Relaxed crystal structures

NaYN (P4/nmm), relaxed in PBEsol:
{"group": "P4/nmm", "origin": 2, "cell": {"a": 3.431, "c": 31.674}, "sites": [["Na", "2c", 0.25, 0.25, 0.0467], ["Na", "2c", 0.25, 0.25, 0.8609], ["Na", "2c", 0.25, 0.25, 0.2285], ["Y", "2c", 0.25, 0.25, 0.6886], ["Y", "2c", 0.25, 0.25, 0.3859], ["Y", "2c", 0.25, 0.25, 0.5379], ["N", "2c", 0.25, 0.25, 0.3093], ["N", "2c", 0.25, 0.25, 0.6161], ["N", "2c", 0.25, 0.25, 0.4615]]}

CaMgN (R3m), relaxed in r2SCAN:
{"group": "R3m", "cell": {"a": 3.388, "c": 17.464}, "sites": [["Ca", "3a", 0, 0, 0.2531], ["Mg", "3a", 0, 0, 0.7167], ["N", "3a", 0, 0, -0.0061]]}
